Relaxed crystal structures

Dy3Rh2In3 (P-62m), relaxed in r2SCAN+rVV10:
{"group": "P-62m", "cell": {"a": 7.484, "c": 3.656}, "sites": [["Dy", "3f", 0.4205, 0, 0], ["Rh", "2d", "1/3", "2/3", 0.5], ["In", "3g", 0.7652, 0, 0.5]]}

LaRhIn2 (Cmcm), relaxed in r2SCAN+rVV10:
{"group": "Cmcm", "cell": {"a": 4.554, "b": 10.112, "c": 7.942}, "sites": [["La", "4c", 0, 0.0611, 0.25], ["Rh", "4c", 0, 0.7986, 0.25], ["In", "8f", 0, 0.3501, 0.0495]]}

Sc2RhIn (P4/mmm), relaxed in r2SCAN+rVV10:
{"group": "P4/mmm", "cell": {"a": 3.195, "c": 7.581}, "sites": [["Sc", "2g", 0, 0, 0.2126], ["Rh", "1c", 0.5, 0.5, 0], ["In", "1d", 0.5, 0.5, 0.5]]}

Sc2CoIn (P4/mmm), relaxed in r2SCAN+rVV10:
{"group": "P4/mmm", "cell": {"a": 3.264, "c": 7.089}, "sites": [["Sc", "2g", 0, 0, 0.2114], ["Co", "1c", 0.5, 0.5, 0], ["In", "1d", 0.5, 0.5, 0.5]]}

Sc2RhIn (Fm-3m), relaxed in r2SCAN+rVV10:
{"group": "Fm-3m", "cell": {"a": 6.74}, "sites": [["Sc", "8c", 0.25, 0.25, 0.25], ["Rh", "4a", 0, 0, 0], ["In", "4b", 0.5, 0.5, 0.5]]}

Dy3Rh2In3 (Cmcm), relaxed in r2SCAN+rVV10:
{"group": "Cmcm", "cell": {"a": 4.497, "b": 10.456, "c": 15.346}, "sites": [["Dy", "8f", 0, 0.4421, 0.1121], ["Dy", "4c", 0, 0.1665, 0.25], ["Rh", "8f", 0, 0.7077, 0.1179], ["In", "8f", 0, 0.145, 0.032], ["In", "4c", 0, 0.8753, 0.25]]}
